Relaxed structures from a DFT study of an O vacancy in a stack of monoclinic HfO2(001) between Ti3AlC(001) electrodes

They can include metastable forms and reference structures, such as a clean host or a free molecule. Learned potentials proposed many of the starting structures, and made any amorphous part.

A periodic cell (Al24C16Hf60O119Ti56, net moment 0.5 μB), relaxed in r2SCAN:
275
Lattice="11.465 0 0 0.1213 11.555 0 -0.1703 -0.0264 27.0617" pbc="T T T"
Ti 2.619 6.09 0.039
Al 8.409 8.832 0.01
Al 11.084 0.043 0.07
Al 8.309 3.098 0.208
Al 5.468 5.806 0.211
Al 2.586 8.812 0.185
Ti 3.94 1.586 1.845
Ti 6.914 10.233 1.802
C 2.489 0.134 1.947
Ti 1.104 1.599 1.857
Ti 1.139 4.44 1.882
Ti 9.747 7.334 1.934
C 8.238 0.121 1.989
Ti 6.783 1.532 2.005
C 11.135 3.015 2.048
Ti 3.955 4.416 2.029
Ti 6.931 7.379 1.978
C 5.465 8.785 1.99
C 11.201 8.788 2.031
Ti 9.757 10.214 1.971
Ti 4.088 10.271 1.993
Ti 9.698 1.567 2.073
C 5.406 3.006 2.089
Ti 9.765 4.503 2.13
C 2.572 5.894 2.107
C 8.306 5.901 2.066
Ti 1.095 7.282 2.064
Ti 4.032 7.325 2.131
Ti 1.183 10.227 2.102
Ti 6.862 4.457 2.222
Ti 8.148 0.038 4.088
Al 5.369 0.117 4.109
Al 11.103 0.139 4.087
Ti 2.574 0.231 4.064
Al 2.537 3.003 4.128
Ti 11.253 3.059 4.145
Ti 11.107 8.7 4.122
Al 2.609 8.777 4.113
Al 8.324 8.785 4.115
Ti 5.563 8.871 4.096
Ti 5.312 2.911 4.174
Al 8.275 2.99 4.158
Ti 2.486 5.785 4.181
Al 5.434 5.901 4.172
Al 11.167 5.891 4.178
Ti 8.364 5.994 4.205
Ti 1.163 10.232 6.038
Ti 9.689 1.543 6.131
C 2.5 0.119 6.16
C 8.235 0.108 6.178
C 11.126 3.002 6.243
Ti 6.87 4.435 6.196
Ti 4.013 7.344 6.157
C 5.462 8.785 6.178
C 11.186 8.781 6.224
Ti 9.735 10.19 6.176
Ti 4.093 10.281 6.204
Ti 6.758 1.482 6.289
Ti 1.123 1.601 6.272
C 5.416 2.992 6.273
Ti 3.952 4.417 6.279
Ti 9.761 4.495 6.269
C 2.566 5.899 6.288
Ti 1.091 7.292 6.286
Ti 6.925 7.378 6.296
Ti 3.946 1.554 6.388
C 8.291 5.902 6.375
Ti 9.726 7.36 6.416
Ti 6.914 10.213 6.376
Ti 1.128 4.436 6.451
Al 2.591 8.885 8.029
Al 11.058 0.046 8.07
Al 8.302 2.934 8.071
Al 5.427 5.87 8.117
Ti 2.284 -0.004 8.267
Ti 8.303 0.19 8.295
Al 2.607 3.065 8.294
Al 11.118 5.868 8.268
Ti 5.404 8.612 8.264
Ti 11.344 8.972 8.346
Al 5.319 0.07 8.351
Ti 11.12 2.759 8.376
Ti 5.367 3.2 8.352
Ti 2.677 6.159 8.435
Al 8.431 8.941 8.432
Ti 8.308 5.539 8.543
O 3.572 3.209 9.921
O 2.456 0.718 10.018
O 10.305 5.85 9.951
O 5.751 8.27 10.139
O 8.023 0.897 10.165
O 0.236 2.374 10.339
O 11.287 8.599 10.267
O 5.262 11.477 10.295
O 7.574 4.806 10.522
O 2.563 6.723 10.456
Hf 6.406 6.419 10.887
Hf 1.811 8.527 10.88
Hf 4.034 1.549 11.023
Hf 10.924 4.119 10.962
Hf 7.757 2.813 11.109
Hf 8.83 10.896 11.105
Hf 0.832 0.64 11.241
Hf 3.186 4.934 11.214
Hf 10.125 7.369 11.346
Hf 5.417 9.771 11.379
O 5.809 2.499 11.499
O 8.111 7.233 11.649
O 10.384 0.101 11.733
O 1.21 4.686 11.705
O 3.478 9.397 11.687
O 5.079 5.366 12.088
O 9.604 3.088 12.156
O 7.326 10.041 12.242
O 2.719 0.762 12.438
O 0.544 7.604 12.408
O 1.229 10.17 12.48
O 3.524 3.165 12.553
O 10.381 5.586 12.582
O 8.09 0.907 12.659
O 5.827 7.848 12.652
O 9.691 8.784 12.876
O 0.462 1.664 13.044
O 7.372 3.837 13.061
O 2.853 6.059 13.131
O 5.081 10.842 13.162
Hf 5.402 3.542 13.445
Hf 9.946 1.231 13.524
Hf 7.7 8.187 13.497
Hf 3.061 10.456 13.532
Hf 0.853 5.828 13.551
Hf 9.065 4.546 13.89
Hf 4.519 6.847 13.924
Hf 11.457 9.173 13.894
Hf 6.877 11.505 13.937
Hf 2.216 2.222 13.978
O 5.787 1.728 14.256
O 1.277 4.004 14.336
O 8.211 6.389 14.284
O 3.57 8.627 14.304
O 10.568 11.006 14.344
O 5.442 5.152 14.831
O 9.982 2.875 14.851
O 0.895 7.466 14.941
O 7.773 9.803 14.87
O 3.081 0.509 14.972
O 8.456 0.795 15.204
O 3.878 3.109 15.177
O 10.803 5.417 15.181
O 6.248 7.733 15.207
O 1.639 10.026 15.175
O 8.051 4.256 15.722
O 10.325 8.809 15.658
O 1.119 1.896 15.775
O 3.546 6.563 15.812
O 5.877 11.204 15.8
Hf 4.76 1.418 16.14
Hf 0.213 3.731 16.14
Hf 7.126 6.055 16.137
Hf 9.462 10.655 16.126
Hf 2.56 8.335 16.162
Hf 8.514 2.438 16.535
Hf 1.615 0.096 16.591
Hf 3.956 4.722 16.558
Hf 10.868 7.049 16.551
Hf 6.293 9.363 16.563
O 6.503 2.161 16.897
O 1.949 4.458 16.918
O 4.29 9.076 16.94
O 8.857 6.711 16.964
O 11.197 11.289 16.971
O 10.397 2.699 17.483
O 5.849 5.026 17.51
O 1.292 7.316 17.538
O 8.189 9.636 17.513
O 3.514 0.391 17.55
O 8.803 0.55 17.785
O 4.231 2.849 17.778
O 11.148 5.175 17.809
O 6.592 7.483 17.821
O 2.04 9.777 17.851
O 1.237 1.11 18.404
O 8.138 3.489 18.358
O 10.492 8.126 18.353
O 5.924 10.347 18.413
O 3.596 5.698 18.458
Hf 6.133 3.148 18.738
Hf 10.69 0.815 18.756
Hf 1.579 5.436 18.781
Hf 8.488 7.775 18.779
Hf 3.932 10.071 18.811
Hf 2.98 1.813 19.184
Hf 9.861 4.169 19.169
Hf 5.326 6.47 19.212
Hf 0.755 8.743 19.216
Hf 7.664 11.076 19.176
O 6.607 1.334 19.535
O 1.976 3.576 19.527
O 4.375 8.26 19.626
O 9.032 6.021 19.675
O 11.363 10.592 19.65
O 3.871 0.144 20.14
O 10.739 2.485 20.059
O 1.621 7.061 20.134
O 8.551 9.4 20.139
O 6.24 4.772 20.164
O 9.23 0.388 20.377
O 4.66 2.734 20.351
O 6.997 7.336 20.424
O 0.104 5.003 20.46
O 2.447 9.629 20.575
O 8.768 3.836 20.959
O 11.105 8.399 21.008
O 6.582 10.77 20.996
O 1.922 1.465 21.067
O 4.361 6.199 21.106
Hf 5.497 0.999 21.335
Hf 0.96 3.283 21.365
Hf 7.901 5.644 21.445
Hf 10.274 10.272 21.414
Hf 3.418 7.972 21.505
Hf 9.221 2.03 21.733
Hf 4.819 4.32 21.805
Hf 0.212 6.629 21.818
Hf 7.053 8.968 21.804
Hf 2.405 11.239 21.942
O 2.767 3.936 22.126
O 7.258 1.61 22.216
O 11.125 2.197 22.532
O 9.698 5.966 22.505
O 0.476 10.835 22.457
O 2.076 6.847 22.672
O 9.002 9.217 22.737
O 4.177 0.043 22.776
O 6.651 4.635 22.827
O 5.012 2.443 22.885
O 9.53 0.196 22.95
O 7.39 7.194 22.974
O 0.486 4.708 23.141
O 2.872 9.265 23.275
O 8.832 3.121 23.575
O 11.29 7.762 23.603
O 6.69 10.024 23.613
O 4.401 5.283 23.69
O 1.887 0.734 23.875
Hf 2.438 4.874 23.932
Hf 11.317 0.828 24.064
Hf 6.932 2.527 24.077
Hf 9.288 7.39 24.051
Hf 4.751 9.763 24.11
Hf 3.733 1.59 24.314
Hf 10.238 4.327 24.309
Hf 8.524 10.668 24.312
Hf 6.109 6.175 24.412
Hf 1.569 8.144 24.513
O 7.462 0.782 24.919
O 5.305 7.975 24.863
O 2.617 3.21 25.033
O 8.184 5.922 24.979
O 11.104 2.638 25.052
O 2.218 6.397 25.18
O 5.299 2.44 25.297
O 8.975 8.9 25.372
O 4.3 11.478 25.401
O 10.165 11.508 25.462
Ti 8.127 0.378 26.924
Ti 5.191 8.496 26.912
Ti 2.503 11.422 26.895
Al 5.151 0.038 27.032
Al 2.422 3.049 26.952
Ti 10.878 3.04 26.968
Ti 8.026 5.697 26.967
Al 10.912 5.832 26.962
Ti 11.092 8.736 26.995
Ti 5.465 3.109 27.057

A periodic cell (Al24C16Hf60O119Ti56, net moment 0.4 μB), relaxed in r2SCAN:
275
Lattice="11.465 0 0 0.1213 11.555 0 -0.1703 -0.0264 27.0617" pbc="T T T"
Al 5.258 0.044 0.011
Ti 5.614 3.123 0.004
Ti 2.585 6.077 0.042
Al 8.367 8.842 0.016
Al 10.997 0.035 0.055
Al 8.28 3.095 0.214
Al 5.432 5.799 0.207
Al 2.533 8.817 0.169
Ti 1.069 1.588 1.829
Ti 6.863 10.227 1.835
Ti 3.9 1.579 1.861
Ti 1.1 4.432 1.882
Ti 9.716 7.318 1.931
C 2.453 0.124 1.961
C 8.199 0.112 2.026
Ti 6.747 1.531 2.015
Ti 9.664 1.544 2.048
C 11.1 3.001 2.047
Ti 3.916 4.411 2.029
Ti 6.897 7.372 1.984
C 5.423 8.771 1.995
C 11.161 8.776 2.016
Ti 4.029 10.244 2.01
Ti 9.707 10.197 1.975
C 5.367 3.003 2.094
Ti 9.726 4.484 2.126
C 2.53 5.885 2.109
C 8.273 5.891 2.075
Ti 1.066 7.286 2.051
Ti 3.998 7.309 2.127
Ti 1.121 10.239 2.07
Ti 6.819 4.46 2.227
Ti 8.116 0.03 4.104
Al 5.329 0.11 4.114
Al 11.064 0.131 4.087
Ti 2.52 0.224 4.069
Al 2.501 2.996 4.131
Ti 11.217 3.043 4.144
Ti 11.076 8.7 4.115
Al 2.566 8.77 4.112
Al 8.29 8.774 4.122
Ti 5.522 8.854 4.101
Ti 5.277 2.912 4.178
Al 8.246 2.98 4.161
Ti 2.455 5.779 4.182
Al 5.398 5.895 4.177
Al 11.134 5.883 4.173
Ti 8.328 5.981 4.21
Ti 1.126 10.229 6.046
Ti 9.664 1.531 6.142
C 2.467 0.112 6.165
C 8.204 0.101 6.188
C 11.094 2.995 6.244
Ti 6.833 4.431 6.199
Ti 3.983 7.334 6.164
C 5.429 8.778 6.182
C 11.154 8.773 6.222
Ti 9.703 10.18 6.179
Ti 4.057 10.271 6.202
Ti 6.729 1.477 6.289
Ti 1.093 1.596 6.279
C 5.384 2.984 6.276
Ti 3.919 4.41 6.284
Ti 9.727 4.483 6.271
C 2.534 5.893 6.289
Ti 1.062 7.289 6.284
Ti 6.893 7.37 6.3
Ti 3.914 1.548 6.387
C 8.26 5.894 6.377
Ti 9.697 7.349 6.415
Ti 6.879 10.207 6.372
Ti 1.096 4.431 6.451
Al 2.56 8.881 8.028
Al 11.032 0.037 8.08
Al 8.269 2.922 8.07
Al 5.397 5.862 8.13
Al 5.296 0.067 8.348
Ti 8.277 0.175 8.299
Al 2.58 3.063 8.299
Al 11.092 5.862 8.266
Ti 5.372 8.611 8.265
Ti 11.311 8.962 8.348
Ti 2.383 11.545 8.273
Ti 11.094 2.754 8.379
Ti 5.338 3.189 8.356
Ti 2.644 6.156 8.436
Al 8.401 8.933 8.423
Ti 8.27 5.52 8.542
O 3.569 3.208 9.916
O 2.461 0.718 10.02
O 10.332 5.852 9.965
O 5.739 8.273 10.14
O 8.027 0.918 10.162
O 0.24 2.373 10.338
O 11.282 8.611 10.276
O 5.264 11.481 10.296
O 7.589 4.828 10.525
O 2.558 6.729 10.456
Hf 6.413 6.435 10.889
Hf 1.816 8.539 10.876
Hf 4.042 1.554 11.022
Hf 10.946 4.122 10.967
Hf 7.765 2.835 11.105
Hf 8.836 10.92 11.101
Hf 0.843 0.644 11.246
Hf 3.202 4.944 11.209
Hf 10.14 7.366 11.356
Hf 5.43 9.778 11.38
O 5.819 2.511 11.493
O 8.124 7.252 11.643
O 10.395 0.108 11.736
O 1.23 4.686 11.71
O 3.489 9.403 11.687
O 5.093 5.376 12.089
O 9.615 3.098 12.156
O 7.344 10.05 12.242
O 2.733 0.769 12.441
O 0.561 7.612 12.411
O 1.241 10.179 12.48
O 3.539 3.173 12.552
O 10.401 5.59 12.587
O 8.103 0.915 12.656
O 5.843 7.858 12.652
O 9.709 8.777 12.894
O 0.477 1.673 13.048
O 7.385 3.849 13.059
O 2.872 6.068 13.13
O 5.097 10.85 13.162
Hf 5.416 3.551 13.444
Hf 9.96 1.24 13.523
Hf 7.718 8.197 13.499
Hf 3.077 10.464 13.531
Hf 0.874 5.837 13.553
Hf 9.081 4.552 13.889
Hf 4.538 6.855 13.924
Hf 0.01 9.18 13.897
Hf 6.894 11.512 13.938
Hf 2.234 2.231 13.979
O 5.806 1.737 14.254
O 1.297 4.012 14.336
O 8.229 6.396 14.281
O 3.591 8.637 14.305
O 10.584 11.014 14.342
O 5.462 5.162 14.832
O 10.002 2.885 14.85
O 0.918 7.475 14.944
O 7.795 9.813 14.874
O 3.104 0.518 14.974
O 8.476 0.806 15.201
O 3.9 3.12 15.176
O 10.824 5.427 15.182
O 6.271 7.744 15.209
O 1.66 10.038 15.175
O 8.071 4.265 15.72
O 10.351 8.822 15.668
O 1.147 1.909 15.78
O 3.57 6.575 15.814
O 5.9 11.214 15.802
Hf 4.785 1.429 16.139
Hf 0.238 3.743 16.139
Hf 7.151 6.066 16.137
Hf 9.486 10.667 16.127
Hf 2.585 8.347 16.161
Hf 8.539 2.448 16.532
Hf 1.643 0.106 16.592
Hf 3.983 4.733 16.557
Hf 10.892 7.058 16.553
Hf 6.32 9.373 16.566
O 6.528 2.169 16.897
O 1.976 4.476 16.912
O 4.317 9.087 16.94
O 8.882 6.721 16.966
O 11.223 11.309 16.962
O 10.422 2.71 17.477
O 5.878 5.036 17.51
O 1.319 7.327 17.539
O 8.218 9.646 17.52
O 3.545 0.4 17.555
O 8.828 0.56 17.782
O 4.258 2.861 17.777
O 11.176 5.185 17.805
O 6.619 7.495 17.822
O 2.067 9.788 17.848
O 1.268 1.115 18.409
O 8.165 3.501 18.353
O 10.52 8.129 18.358
O 5.953 10.36 18.418
O 3.628 5.711 18.459
Hf 6.163 3.16 18.735
Hf 10.719 0.828 18.75
Hf 1.609 5.454 18.774
Hf 8.515 7.787 18.784
Hf 3.961 10.078 18.808
Hf 3.013 1.824 19.184
Hf 9.888 4.181 19.163
Hf 5.36 6.481 19.213
Hf 0.783 8.753 19.214
Hf 7.695 11.086 19.179
O 6.645 1.347 19.538
O 2.009 3.588 19.511
O 4.409 8.269 19.623
O 11.379 10.596 19.632
O 9.063 6.033 19.675
O 10.771 2.499 20.046
O 1.658 7.074 20.134
O 3.899 0.149 20.153
O 6.275 4.784 20.162
O 8.592 9.414 20.152
O 4.697 2.743 20.35
O 9.26 0.405 20.371
O 7.034 7.357 20.427
O 0.137 5.022 20.451
O 2.486 9.636 20.563
O 8.793 3.848 20.951
O 11.145 8.415 21.013
O 6.624 10.785 21.006
O 1.963 1.485 21.073
O 4.405 6.213 21.111
Hf 5.541 1.015 21.34
Hf 1.002 3.309 21.344
Hf 7.935 5.659 21.445
Hf 10.303 10.288 21.407
Hf 3.464 7.984 21.503
Hf 9.243 2.045 21.724
Hf 4.862 4.329 21.802
Hf 0.252 6.645 21.818
Hf 7.111 8.991 21.828
Hf 2.478 11.243 21.916
O 2.809 3.953 22.111
O 7.29 1.622 22.231
O 0.529 10.879 22.394
O 11.138 2.273 22.517
O 9.738 5.961 22.509
O 2.121 6.863 22.669
O 4.24 0.055 22.782
O 6.688 4.65 22.829
O 9.068 9.225 22.763
O 9.568 0.223 22.943
O 5.049 2.461 22.892
O 7.434 7.204 22.969
O 0.546 4.722 23.126
O 2.921 9.283 23.267
O 8.859 3.141 23.575
O 11.334 7.761 23.61
O 4.435 5.284 23.687
O 6.771 10.035 23.651
O 1.942 0.705 23.865
Hf 2.485 4.865 23.93
Hf -0.065 0.838 23.978
Hf 6.976 2.533 24.094
Hf 9.322 7.372 24.06
Hf 4.815 9.782 24.112
Hf 3.775 1.589 24.317
Hf 10.316 4.289 24.28
Hf 6.129 6.195 24.41
Hf 8.644 10.661 24.37
Hf 1.625 8.13 24.497
O 5.313 7.983 24.864
O 7.593 0.793 24.95
O 2.639 3.195 25.022
O 8.154 5.983 25.016
O 11.133 2.591 25.056
O 2.235 6.383 25.177
O 5.345 2.394 25.306
O 10.542 11.242 25.317
O 9.036 8.856 25.415
O 4.286 11.473 25.416
Al 10.877 5.816 26.948
Ti 5.157 8.498 26.918
Ti 2.518 11.44 26.927
Ti 7.902 0.369 26.985
Al 2.402 3.034 26.952
Ti 10.865 3.022 26.962
Ti 7.979 5.689 26.977
Ti 11.025 8.721 26.977

A periodic cell (Al24C16Hf60O119Ti56, net moment 0.5 μB), relaxed in r2SCAN:
275
Lattice="11.465 0 0 0.1213 11.555 0 -0.1703 -0.0264 27.0617" pbc="T T T"
Al 5.261 0.042 0.007
Al 10.998 0.033 0.049
Ti 5.615 3.123 -0.001
Ti 2.587 6.077 0.038
Al 8.37 8.841 0.01
Al 8.282 3.095 0.211
Al 5.431 5.799 0.203
Al 2.536 8.816 0.166
Ti 1.07 1.587 1.825
Ti 6.865 10.226 1.83
Ti 3.902 1.578 1.856
Ti 1.102 4.431 1.877
Ti 9.718 7.316 1.926
C 2.454 0.123 1.956
C 8.2 0.111 2.021
Ti 6.749 1.53 2.01
Ti 9.665 1.543 2.045
C 11.101 3 2.042
Ti 3.917 4.41 2.025
Ti 1.068 7.285 2.047
Ti 6.898 7.372 1.979
C 5.424 8.771 1.99
C 11.162 8.775 2.012
Ti 4.031 10.243 2.006
Ti 9.708 10.196 1.97
C 5.368 3.002 2.089
Ti 9.727 4.484 2.121
C 2.531 5.884 2.105
C 8.274 5.89 2.071
Ti 4 7.308 2.124
Ti 1.123 10.238 2.066
Ti 6.821 4.459 2.223
Ti 8.117 0.029 4.099
Al 5.33 0.109 4.109
Al 11.066 0.13 4.082
Ti 2.522 0.223 4.064
Al 2.501 2.995 4.127
Ti 11.218 3.043 4.139
Ti 11.077 8.699 4.111
Al 2.567 8.768 4.107
Al 8.291 8.773 4.117
Ti 5.524 8.853 4.097
Ti 5.278 2.912 4.173
Al 8.247 2.98 4.156
Ti 2.455 5.778 4.178
Al 5.399 5.894 4.173
Al 11.135 5.883 4.169
Ti 8.33 5.981 4.206
Ti 1.127 10.228 6.042
Ti 9.665 1.531 6.137
C 2.468 0.112 6.16
C 8.205 0.1 6.182
C 11.095 2.995 6.239
Ti 6.834 4.43 6.194
Ti 3.984 7.333 6.16
C 5.43 8.777 6.178
C 11.154 8.772 6.218
Ti 9.705 10.18 6.173
Ti 4.058 10.27 6.197
Ti 6.73 1.476 6.283
Ti 1.094 1.595 6.274
C 5.385 2.983 6.271
Ti 3.92 4.41 6.279
Ti 9.728 4.482 6.267
C 2.534 5.892 6.285
Ti 1.063 7.288 6.281
Ti 6.893 7.369 6.296
Ti 3.915 1.547 6.381
Ti 1.097 4.43 6.445
C 8.261 5.893 6.373
Ti 9.698 7.348 6.413
Ti 6.88 10.207 6.366
Al 2.561 8.88 8.023
Al 11.033 0.037 8.074
Al 8.27 2.919 8.065
Al 5.397 5.861 8.127
Al 5.296 0.066 8.342
Ti 8.28 0.173 8.293
Al 2.581 3.062 8.293
Al 11.093 5.861 8.262
Ti 5.372 8.61 8.261
Ti 11.31 8.962 8.344
Ti 2.384 11.544 8.268
Ti 11.095 2.753 8.374
Ti 5.338 3.188 8.351
Ti 2.646 6.155 8.432
Al 8.4 8.934 8.417
Ti 8.271 5.516 8.539
O 3.57 3.206 9.912
O 2.462 0.715 10.016
O 10.334 5.851 9.961
O 5.738 8.272 10.135
O 8.029 0.921 10.155
O 0.24 2.37 10.334
O 11.28 8.61 10.273
O 5.266 11.48 10.292
O 7.591 4.828 10.523
O 2.561 6.73 10.453
Hf 6.413 6.434 10.885
Hf 1.815 8.539 10.871
Hf 4.043 1.552 11.017
Hf 10.947 4.12 10.962
Hf 7.765 2.835 11.1
Hf 8.834 10.922 11.095
Hf 0.843 0.641 11.242
Hf 3.203 4.942 11.203
Hf 10.141 7.363 11.353
Hf 5.431 9.776 11.376
O 5.819 2.51 11.488
O 8.124 7.254 11.636
O 10.394 0.106 11.731
O 1.231 4.686 11.704
O 3.489 9.402 11.682
O 5.094 5.375 12.086
O 9.615 3.096 12.152
O 7.344 10.048 12.237
O 2.733 0.767 12.436
O 0.562 7.61 12.406
O 3.539 3.171 12.547
O 1.241 10.178 12.475
O 10.401 5.588 12.583
O 5.843 7.856 12.647
O 8.103 0.914 12.651
O 9.709 8.773 12.893
O 0.477 1.671 13.043
O 7.385 3.847 13.055
O 2.873 6.066 13.127
O 5.098 10.848 13.158
Hf 5.415 3.55 13.439
Hf 9.96 1.238 13.518
Hf 0.875 5.835 13.548
Hf 7.719 8.196 13.494
Hf 3.077 10.462 13.527
Hf 9.082 4.55 13.884
Hf 4.538 6.853 13.919
Hf 0.01 9.178 13.893
Hf 6.894 11.511 13.933
Hf 2.234 2.229 13.973
O 5.806 1.735 14.249
O 1.297 4.01 14.331
O 8.228 6.394 14.275
O 3.591 8.635 14.3
O 10.584 11.012 14.337
O 10.003 2.883 14.846
O 5.462 5.16 14.828
O 0.918 7.474 14.94
O 7.796 9.811 14.869
O 3.104 0.516 14.969
O 8.475 0.804 15.196
O 3.9 3.118 15.171
O 10.824 5.425 15.177
O 6.271 7.743 15.204
O 1.661 10.036 15.171
O 8.072 4.264 15.716
O 10.352 8.821 15.664
O 1.148 1.907 15.775
O 3.571 6.573 15.809
O 5.9 11.212 15.797
Hf 4.785 1.427 16.134
Hf 0.238 3.741 16.135
Hf 7.151 6.064 16.132
Hf 9.486 10.665 16.122
Hf 2.585 8.345 16.156
Hf 8.539 2.447 16.527
Hf 10.891 7.056 16.548
Hf 1.643 0.104 16.587
Hf 3.983 4.732 16.552
Hf 6.32 9.372 16.56
O 6.528 2.168 16.892
O 1.976 4.474 16.907
O 4.317 9.085 16.935
O 8.881 6.72 16.96
O 11.223 11.308 16.957
O 10.421 2.708 17.473
O 5.878 5.034 17.505
O 1.319 7.325 17.534
O 8.217 9.644 17.515
O 3.544 0.399 17.551
O 8.828 0.558 17.777
O 4.258 2.859 17.772
O 11.175 5.183 17.801
O 6.619 7.493 17.817
O 2.067 9.786 17.843
O 8.165 3.499 18.348
O 1.268 1.113 18.405
O 10.52 8.127 18.354
O 5.953 10.358 18.412
O 3.628 5.71 18.455
Hf 10.718 0.826 18.745
Hf 6.162 3.159 18.73
Hf 1.609 5.453 18.77
Hf 8.514 7.785 18.779
Hf 3.96 10.077 18.803
Hf 3.012 1.822 19.179
Hf 9.888 4.18 19.159
Hf 5.36 6.481 19.208
Hf 0.783 8.751 19.209
Hf 7.694 11.085 19.174
O 6.644 1.345 19.534
O 2.008 3.586 19.506
O 4.41 8.268 19.619
O 11.378 10.595 19.627
O 9.06 6.031 19.669
O 10.77 2.497 20.041
O 3.898 0.148 20.147
O 1.657 7.073 20.129
O 8.592 9.413 20.146
O 6.274 4.783 20.157
O 4.696 2.741 20.346
O 9.259 0.404 20.367
O 0.137 5.021 20.447
O 7.033 7.356 20.423
O 2.486 9.635 20.557
O 8.791 3.847 20.947
O 11.145 8.413 21.009
O 6.622 10.783 21
O 1.963 1.484 21.069
O 4.406 6.213 21.107
Hf 5.54 1.014 21.335
Hf 1.003 3.308 21.341
Hf 7.933 5.659 21.44
Hf 10.302 10.286 21.402
Hf 3.464 7.983 21.498
Hf 9.243 2.044 21.718
Hf 4.861 4.327 21.798
Hf 0.252 6.643 21.814
Hf 7.11 8.99 21.824
Hf 2.478 11.241 21.911
O 2.808 3.953 22.106
O 7.289 1.622 22.226
O 0.528 10.876 22.389
O 11.138 2.271 22.512
O 9.737 5.962 22.5
O 2.121 6.862 22.664
O 4.239 0.054 22.777
O 6.687 4.648 22.824
O 9.067 9.224 22.758
O 9.567 0.222 22.938
O 5.047 2.46 22.888
O 7.434 7.202 22.965
O 0.545 4.721 23.122
O 2.92 9.283 23.262
O 8.859 3.14 23.57
O 11.334 7.761 23.607
O 6.771 10.034 23.645
O 4.435 5.283 23.683
O 1.941 0.701 23.863
Hf 2.486 4.866 23.926
Hf -0.066 0.836 23.974
Hf 6.975 2.532 24.09
Hf 9.322 7.369 24.055
Hf 4.814 9.78 24.105
Hf 3.774 1.586 24.314
Hf 10.316 4.287 24.275
Hf 6.13 6.194 24.406
Hf 8.643 10.66 24.365
Hf 1.625 8.132 24.494
O 7.593 0.791 24.945
O 5.313 7.982 24.858
O 2.638 3.193 25.016
O 8.157 5.978 25.012
O 11.134 2.589 25.052
O 2.236 6.384 25.172
O 5.344 2.392 25.302
O 10.54 11.239 25.312
O 9.032 8.854 25.409
O 4.289 11.47 25.411
Al 2.403 3.034 26.947
Al 10.878 5.814 26.942
Ti 5.159 8.495 26.913
Ti 2.52 11.439 26.921
Ti 7.905 0.369 26.98
Ti 10.867 3.02 26.957
Ti 7.978 5.69 26.973
Ti 11.03 8.72 26.973
